Relaxed structures: R3c BiFeO3(11-20) on P-43m Cu3VS4(110)

1 cell of BiFeO3(11-20) on 1 of Cu3VS4(110), with [1-10-1] along [001]; the film is strained by −3.9% and −4.6% in the plane and +2.8% along its normal. The learned potential PET-MAD placed the film on the substrate, for up to three pairs of terminations. DFT then relaxed up to 6 Å on each side of the interface, with the rest of the substrate held and the rest of the film rigid, and the same atoms of each slab alone.

The interface (14 Bi, 18 Cu, 14 Fe, 42 O, 24 S and 6 V atoms), relaxed in r2SCAN+rVV10:
118
Lattice="5.3421 0 0 0 7.5549 0 0 0 57.6" pbc="T T F"
S 3.956 0.12 7.268
Cu 2.902 1.986 7.631
S 1.426 5.793 9.04
Cu 0 0.023 9.079
V 2.669 7.538 9.075
S 1.362 1.861 9.163
S 3.94 7.523 10.88
Cu 2.695 1.869 11.007
Cu 2.628 5.657 10.969
S 3.943 3.78 11.085
S 1.397 1.975 12.883
Cu 0 3.777 12.883
V 2.671 3.777 12.883
S 1.397 5.58 12.883
S 3.945 3.777 14.686
Cu 2.671 1.889 14.772
Cu 2.671 5.666 14.772
S 3.945 0 14.859
Cu 0 0 16.661
V 2.671 0 16.661
S 1.397 1.802 16.661
S 1.397 5.753 16.661
S 3.945 0 18.463
Cu 2.671 1.889 18.55
Cu 2.671 5.666 18.55
S 3.945 3.777 18.636
S 1.397 1.975 20.438
Cu 0 3.777 20.438
V 2.671 3.777 20.438
S 1.397 5.58 20.438
S 3.945 3.777 22.24
Cu 2.671 1.889 22.327
Cu 2.671 5.666 22.327
S 3.945 0 22.414
S 1.402 1.788 24.244
S 1.386 5.74 24.177
V 2.668 7.543 24.215
Cu 5.339 7.551 24.218
Cu 2.723 5.566 25.994
S 3.939 7.502 26.017
Cu 2.619 1.808 26.198
S 3.95 3.669 26.205
S 1.331 5.544 27.777
Cu 0.002 3.715 27.999
V 2.669 3.798 28
S 1.478 1.995 28.158
Cu 2.482 5.803 29.632
S 3.955 4.157 29.795
O 1.585 6.862 30.907
O 1.283 3.375 31.313
O 3.34 1.456 31.599
Bi 0.229 1.506 31.936
Bi 0.544 5.238 32.101
Fe 2.978 3.251 32.23
Fe 2.909 7.244 32.258
O 2.759 5.243 32.601
O 4.7 3.051 33.268
O 1.582 0.223 33.529
O 4.283 7.416 33.614
O 2.075 3.092 33.982
O 0.587 5.27 34.482
Fe 0.301 3.315 34.983
Bi 2.804 5.082 35.043
Fe 0.247 7.135 34.995
Bi 2.805 1.288 35.09
O 0.535 1.488 35.531
O 1.962 6.907 36.186
O 4.343 3.753 36.36
O 1.648 3.8 36.532
O 4.646 6.965 36.737
O 3.185 1.472 37.492
Bi 0.097 1.273 37.896
Fe 2.95 3.323 37.905
Bi 0.097 5.053 37.895
Fe 2.949 7.101 37.886
O 3.186 5.25 38.298
O 4.647 3.186 39.054
O 1.624 7.485 39.228
O 4.296 7.486 39.418
O 1.975 3.187 39.592
O 0.514 5.25 40.347
Fe 0.278 3.324 40.742
Bi 2.768 1.275 40.751
Bi 2.768 5.051 40.751
Fe 0.279 7.101 40.76
O 0.515 1.472 41.154
O 1.976 6.964 41.91
O 4.295 3.708 42.084
O 1.625 3.708 42.273
O 4.646 6.965 42.448
O 3.185 1.472 43.203
Bi 0.097 1.273 43.607
Fe 2.95 3.323 43.616
Bi 0.097 5.053 43.607
Fe 2.949 7.101 43.597
O 3.186 5.25 44.01
O 4.647 3.186 44.765
O 1.624 7.485 44.94
O 4.31 7.515 45.125
O 1.936 3.122 45.248
O 0.479 5.245 45.974
Bi 2.758 1.283 46.425
Bi 2.784 5.07 46.352
Fe 0.258 3.328 46.482
Fe 0.247 7.081 46.499
O 0.546 1.461 46.96
O 1.96 6.854 47.48
O 1.63 3.906 47.812
O 4.344 3.633 47.938
O 4.581 6.805 48.156
O 2.758 1.441 48.942
Fe 2.92 6.902 49.13
Fe 2.83 3.399 49.188
Bi 0.196 5.093 49.426
Bi 0.588 1.348 49.489
O 3.36 5.133 49.881
O 1.46 7.108 50.264
O 1.367 3.153 50.382

The strained slab of R3c BiFeO3(11-20) alone (14 Bi, 14 Fe and 42 O atoms), relaxed in r2SCAN+rVV10:
70
Lattice="5.3421 0 0 0 7.5549 0 0 0 33.6" pbc="T T F"
O 1.283 6.998 7.141
O 1.326 3.314 7.27
O 3.345 1.42 7.609
Bi 0.214 1.381 8.066
Bi 0.54 5.168 8.075
Fe 2.917 3.19 8.335
Fe 2.833 7.219 8.262
O 2.752 5.22 8.484
O 4.586 3.065 9.38
O 4.299 7.42 9.609
O 1.63 0.194 9.661
O 1.988 3.064 10.009
O 0.584 5.272 10.479
Fe 0.247 3.319 11.008
Fe 0.236 7.13 11.031
Bi 2.798 1.3 11.147
Bi 2.77 5.09 11.086
O 0.528 1.491 11.596
O 1.955 6.884 12.241
O 4.323 3.79 12.409
O 1.64 3.828 12.557
O 4.629 6.98 12.782
O 3.167 1.488 13.537
Bi 0.08 1.289 13.941
Bi 0.08 5.069 13.941
Fe 2.932 7.117 13.931
Fe 2.933 3.339 13.95
O 3.169 5.266 14.344
O 4.629 3.202 15.099
O 1.607 7.501 15.274
O 4.279 7.501 15.463
O 1.958 3.203 15.638
O 0.496 5.265 16.392
Bi 2.751 1.291 16.796
Fe 0.261 3.339 16.787
Bi 2.751 5.067 16.797
Fe 0.262 7.116 16.806
O 0.498 1.488 17.199
O 1.958 6.979 17.955
O 4.278 3.724 18.129
O 1.608 3.724 18.319
O 4.629 6.98 18.493
O 3.167 1.488 19.248
Fe 2.932 7.117 19.642
Bi 0.08 1.289 19.652
Fe 2.933 3.339 19.661
Bi 0.08 5.069 19.652
O 3.169 5.266 20.055
O 4.629 3.202 20.811
O 1.607 7.501 20.985
O 4.293 7.53 21.17
O 1.919 3.138 21.294
O 0.462 5.261 22.019
Bi 2.767 5.086 22.397
Bi 2.74 1.298 22.47
Fe 0.241 3.344 22.528
Fe 0.23 7.096 22.544
O 0.529 1.477 23.006
O 1.943 6.87 23.525
O 1.613 3.922 23.858
O 4.327 3.649 23.983
O 4.564 6.821 24.202
O 2.74 1.456 24.987
Fe 2.812 3.414 25.233
Fe 2.903 6.918 25.175
Bi 0.571 1.364 25.534
Bi 0.179 5.109 25.471
O 3.343 5.149 25.926
O 1.443 7.124 26.309
O 1.35 3.169 26.427

The interface (14 Bi, 18 Cu, 14 Fe, 42 O, 24 S and 6 V atoms), relaxed in r2SCAN+rVV10:
118
Lattice="5.3421 0 0 0 7.5549 0 0 0 57.6" pbc="T T F"
S 3.956 0.12 7.3
Cu 2.902 1.986 7.662
Cu 0 0.023 9.111
S 1.426 5.793 9.072
V 2.669 7.538 9.106
S 1.362 1.861 9.194
S 3.94 7.523 10.912
Cu 2.695 1.869 11.038
Cu 2.628 5.657 11
S 3.943 3.78 11.116
S 1.397 1.975 12.915
Cu 0 3.777 12.915
V 2.671 3.777 12.915
S 1.397 5.58 12.915
S 3.945 3.777 14.717
Cu 2.671 1.889 14.804
Cu 2.671 5.666 14.804
S 3.945 0 14.89
Cu 0 0 16.692
V 2.671 0 16.692
S 1.397 1.802 16.692
S 1.397 5.753 16.692
S 3.945 0 18.494
Cu 2.671 1.889 18.581
Cu 2.671 5.666 18.581
S 3.945 3.777 18.668
S 1.397 1.975 20.47
Cu 0 3.777 20.47
V 2.671 3.777 20.47
S 1.397 5.58 20.47
S 3.945 3.777 22.272
S 3.945 0 22.445
Cu 2.671 1.889 22.359
Cu 2.671 5.666 22.359
S 1.384 5.739 24.202
V 2.668 7.54 24.244
Cu 5.339 7.551 24.248
S 1.404 1.785 24.278
Cu 2.73 5.553 26.008
S 3.94 7.491 26.046
Cu 2.618 1.792 26.235
S 3.949 3.652 26.225
S 1.33 5.532 27.779
Cu 0.007 3.702 28.009
V 2.67 3.794 28.02
S 1.484 1.99 28.201
Cu 2.546 5.849 29.574
S 3.975 4.186 29.797
O 1.701 7.001 30.786
O 1.244 3.82 31.201
O 2.872 1.714 31.652
Bi 0.563 1.922 31.983
Fe 3.003 3.578 32.148
Bi 0.558 5.653 32.057
Fe 2.899 7.5 32.244
O 2.733 5.469 32.637
O 1.366 0.191 33.388
O 4.439 3.113 33.385
O 1.732 3.075 33.676
O 4.036 0.002 33.803
O 0.178 5.446 34.493
Bi 3.239 1.847 35.001
Fe 0.41 3.599 34.983
Bi 3.238 5.647 35
Fe 0.387 7.404 34.978
O 0.139 1.684 35.477
O 4.026 3.781 36.115
O 1.695 6.951 36.341
O 4.373 6.952 36.485
O 1.366 3.755 36.696
O 2.828 1.693 37.451
Fe 3.063 3.619 37.845
Bi 0.573 1.891 37.855
Bi 0.574 5.667 37.855
Fe 3.063 7.397 37.864
O 2.827 5.47 38.258
O 1.366 7.533 39.013
O 4.389 3.235 39.188
O 1.717 3.234 39.377
O 4.037 7.532 39.552
O 0.157 5.47 40.306
Bi 3.245 1.889 40.71
Fe 0.391 3.619 40.72
Bi 3.244 5.669 40.711
Fe 0.392 7.396 40.701
O 0.156 1.692 41.113
O 4.037 3.756 41.869
O 1.718 7.012 42.043
O 4.388 7.011 42.233
O 1.366 3.755 42.407
O 2.828 1.693 43.162
Bi 0.573 1.891 43.566
Fe 3.063 3.619 43.556
Bi 0.574 5.667 43.566
Fe 3.063 7.397 43.575
O 2.827 5.47 43.969
O 1.366 7.533 44.725
O 4.389 3.235 44.899
O 1.719 3.195 45.046
O 4.056 0.069 45.235
O 0.148 5.485 45.919
Bi 3.277 1.86 46.349
Fe 0.403 3.642 46.399
Bi 3.217 5.588 46.414
Fe 0.374 7.381 46.401
O 0.226 1.708 46.867
O 1.771 6.987 47.611
O 4.192 3.8 47.686
O 1.553 4.121 47.803
O 4.441 6.962 47.956
O 2.816 1.713 48.906
Fe 2.905 3.664 49.071
Fe 2.962 7.305 49.058
Bi 0.625 1.704 49.382
Bi 0.688 5.478 49.451
O 2.931 5.467 49.698
O 1.475 7.504 50.28
O 1.45 3.418 50.36

The strained slab of R3c BiFeO3(11-20) alone (14 Bi, 14 Fe and 42 O atoms), relaxed in r2SCAN+rVV10:
70
Lattice="5.3421 0 0 0 7.5549 0 0 0 33.6" pbc="T T F"
O 1.335 7.189 7.094
O 1.341 3.659 7.197
O 2.939 1.669 7.712
Bi 0.61 1.659 7.962
Bi 0.566 5.449 8.073
Fe 2.953 3.484 8.396
Fe 2.888 7.438 8.352
O 2.761 5.46 8.524
O 4.459 3.088 9.518
O 1.554 0.379 9.652
O 4.166 0.016 9.785
O 1.835 3.201 9.9
O 0.217 5.449 10.548
Bi 3.259 1.789 11.072
Fe 0.404 3.585 11.074
Bi 3.269 5.607 11.105
Fe 0.41 7.393 11.056
O 0.155 1.678 11.609
O 4.034 3.832 12.222
O 1.704 6.903 12.433
O 4.359 6.932 12.533
O 1.368 3.744 12.785
O 2.83 1.681 13.539
Bi 0.575 1.88 13.944
Fe 3.065 3.607 13.934
Bi 0.576 5.656 13.943
Fe 3.064 7.385 13.953
O 2.829 5.459 14.346
O 1.368 7.522 15.102
O 4.391 3.223 15.276
O 1.718 3.223 15.466
O 4.039 7.521 15.64
O 0.159 5.459 16.395
Bi 3.247 1.878 16.799
Fe 0.393 3.608 16.808
Bi 3.246 5.658 16.799
Fe 0.394 7.385 16.789
O 0.158 1.681 17.202
O 4.039 3.745 17.957
O 1.72 7.001 18.132
O 4.389 7 18.321
O 1.368 3.744 18.496
O 2.83 1.681 19.251
Fe 3.065 3.607 19.645
Bi 0.575 1.88 19.655
Bi 0.576 5.656 19.654
Fe 3.064 7.385 19.664
O 2.829 5.459 20.058
O 1.368 7.522 20.813
O 4.391 3.223 20.988
O 1.721 3.184 21.135
O 4.058 0.057 21.323
O 0.15 5.474 22.008
Bi 3.279 1.849 22.437
Fe 0.404 3.631 22.487
Bi 3.219 5.577 22.503
Fe 0.376 7.369 22.489
O 0.228 1.696 22.955
O 1.773 6.976 23.699
O 4.194 3.788 23.775
O 1.555 4.11 23.892
O 4.443 6.95 24.044
O 2.818 1.702 24.995
Fe 2.964 7.294 25.146
Fe 2.907 3.652 25.16
Bi 0.627 1.692 25.47
Bi 0.69 5.467 25.54
O 2.933 5.456 25.787
O 1.452 3.407 26.449
O 1.477 7.493 26.368

The interface (14 Bi, 18 Cu, 14 Fe, 42 O, 24 S and 6 V atoms), relaxed in r2SCAN+rVV10:
118
Lattice="5.3421 0 0 0 7.5549 0 0 0 56" pbc="T T F"
S 3.956 0.12 6.57
Cu 2.902 1.986 6.933
S 1.426 5.793 8.342
Cu 0 0.023 8.381
V 2.669 7.538 8.377
S 1.362 1.861 8.465
S 3.94 7.523 10.182
Cu 2.695 1.869 10.308
Cu 2.628 5.657 10.27
S 3.943 3.78 10.386
S 1.397 1.975 12.185
Cu 0 3.777 12.185
V 2.671 3.777 12.185
S 1.397 5.58 12.185
S 3.945 3.777 13.987
Cu 2.671 1.889 14.074
Cu 2.671 5.666 14.074
S 3.945 0 14.161
Cu 0 0 15.963
V 2.671 0 15.963
S 1.397 1.802 15.963
S 1.397 5.753 15.963
S 3.945 0 17.765
Cu 2.671 1.889 17.852
S 3.945 3.777 17.938
Cu 2.671 5.666 17.852
S 1.397 1.975 19.74
Cu 0 3.777 19.74
V 2.671 3.777 19.74
S 1.397 5.58 19.74
S 3.945 3.777 21.542
Cu 2.671 1.889 21.629
Cu 2.671 5.666 21.629
S 3.945 0 21.716
S 1.404 1.791 23.534
S 1.397 5.747 23.501
V 2.675 7.548 23.517
Cu 0.004 7.551 23.512
S 3.956 7.527 25.316
Cu 2.708 5.622 25.353
Cu 2.641 1.828 25.465
S 3.941 3.712 25.457
Cu 0.039 3.733 27.221
S 1.415 5.6 27.217
V 2.684 3.77 27.279
S 1.457 1.972 27.402
Cu 3.001 5.915 28.72
S 4.008 3.924 28.99
O 3.3 7.141 30.096
O 1.286 3.67 30.389
O 5.199 1.569 30.818
Bi 2.085 1.694 30.773
Fe 4.962 3.46 31.346
Fe 4.737 7.364 31.336
Bi 2.039 5.47 31.42
O 5.127 5.468 31.546
O 1.244 -0.001 32.327
O 3.344 2.961 32.431
O 0.567 3.327 33.049
O 3.867 7.482 33.014
O 2.388 5.37 33.678
Fe 2.131 7.367 34.043
Fe 2.111 3.5 34.111
Bi 4.628 1.831 34.153
Bi 4.673 5.588 34.188
O 2.344 1.62 34.591
O 3.843 3.72 35.272
O 0.849 6.883 35.46
O 3.511 6.878 35.638
O 1.176 3.7 35.844
O 5.057 1.638 36.599
Bi 1.969 1.837 37.003
Fe 4.822 3.564 36.994
Bi 1.969 5.612 37.003
Fe 4.822 7.342 37.012
O 5.058 5.415 37.406
O 1.177 7.479 38.162
O 3.496 3.18 38.336
O 0.826 3.179 38.526
O 3.847 7.478 38.7
O 2.386 5.415 39.455
Fe 2.151 7.341 39.849
Bi 4.64 1.835 39.859
Fe 2.151 3.564 39.868
Bi 4.641 5.614 39.859
O 2.387 1.638 40.262
O 3.848 3.701 41.017
O 0.825 6.957 41.192
O 3.497 6.957 41.381
O 1.176 3.7 41.556
O 5.057 1.638 42.31
Bi 1.969 1.837 42.715
Fe 4.822 3.564 42.705
Bi 1.969 5.612 42.714
Fe 4.822 7.342 42.724
O 5.058 5.415 43.117
O 1.177 7.479 43.873
O 3.496 3.18 44.047
O 0.824 3.154 44.209
O 3.841 7.529 44.399
O 2.371 5.447 45.139
Bi 4.619 1.87 45.517
Fe 2.152 7.334 45.547
Fe 2.109 3.6 45.585
Bi 4.656 5.612 45.555
O 2.368 1.627 45.943
O 3.777 3.727 46.627
O 0.756 7.005 46.794
O 1.077 3.747 47.172
O 3.486 6.91 47.182
Bi 1.85 1.705 48.341
O 4.941 1.77 48.323
Fe 4.913 7.273 48.321
Fe 4.383 3.575 48.406
Bi 1.835 5.41 48.585
O 5.023 5.23 48.918
O 2.797 3.42 49.413
O 1 7.417 49.482

The strained slab of R3c BiFeO3(11-20) alone (14 Bi, 14 Fe and 42 O atoms), relaxed in r2SCAN+rVV10:
70
Lattice="5.3421 0 0 0 7.5549 0 0 0 33.6" pbc="T T F"
O 3.467 7.246 7.108
O 1.643 3.707 7.329
O 4.832 1.815 7.75
Bi 2.569 1.745 7.964
Bi 2.49 5.633 8.209
Fe 5.339 3.549 8.291
Fe 4.918 7.468 8.304
O 4.677 5.324 8.416
O 1.199 0.048 9.298
O 3.384 2.953 9.616
O 3.854 0.018 9.908
O 0.632 3.358 10.038
O 2.462 5.417 10.58
Fe 2.128 7.361 11.027
Bi 4.63 1.834 11.133
Fe 2.14 3.549 11.118
Bi 4.669 5.574 11.148
O 2.367 1.612 11.628
O 3.864 3.777 12.267
O 0.88 6.868 12.451
O 3.547 6.87 12.588
O 1.182 3.697 12.836
O 5.062 1.635 13.591
Bi 1.975 1.833 13.995
Fe 4.827 3.56 13.985
Bi 1.974 5.609 13.994
Fe 4.827 7.338 14.004
O 5.063 5.412 14.397
O 1.182 7.475 15.153
O 3.501 3.176 15.327
O 0.831 3.176 15.517
O 3.853 7.474 15.691
O 2.391 5.412 16.446
Bi 4.645 1.831 16.85
Fe 2.156 7.338 16.84
Fe 2.156 3.561 16.859
Bi 4.646 5.611 16.85
O 2.392 1.634 17.253
O 3.853 3.698 18.009
O 0.83 6.954 18.183
O 3.502 6.953 18.372
O 1.182 3.697 18.547
O 5.062 1.635 19.302
Bi 1.975 1.833 19.706
Fe 4.827 3.56 19.696
Bi 1.974 5.609 19.706
Fe 4.827 7.338 19.715
O 5.063 5.412 20.109
O 1.182 7.475 20.864
O 3.501 3.176 21.039
O 0.829 3.151 21.201
O 3.847 7.526 21.39
O 2.377 5.443 22.13
Bi 4.625 1.867 22.508
Bi 4.661 5.609 22.546
Fe 2.157 7.331 22.538
Fe 2.115 3.597 22.576
O 2.373 1.624 22.935
O 3.782 3.724 23.618
O 0.761 7.001 23.786
O 1.082 3.744 24.163
O 3.491 6.907 24.173
Bi 1.855 1.701 25.332
O 4.946 1.766 25.314
Fe 4.918 7.27 25.312
Fe 4.389 3.572 25.398
Bi 1.84 5.407 25.576
O 5.028 5.227 25.909
O 2.802 3.417 26.404
O 1.006 7.414 26.474
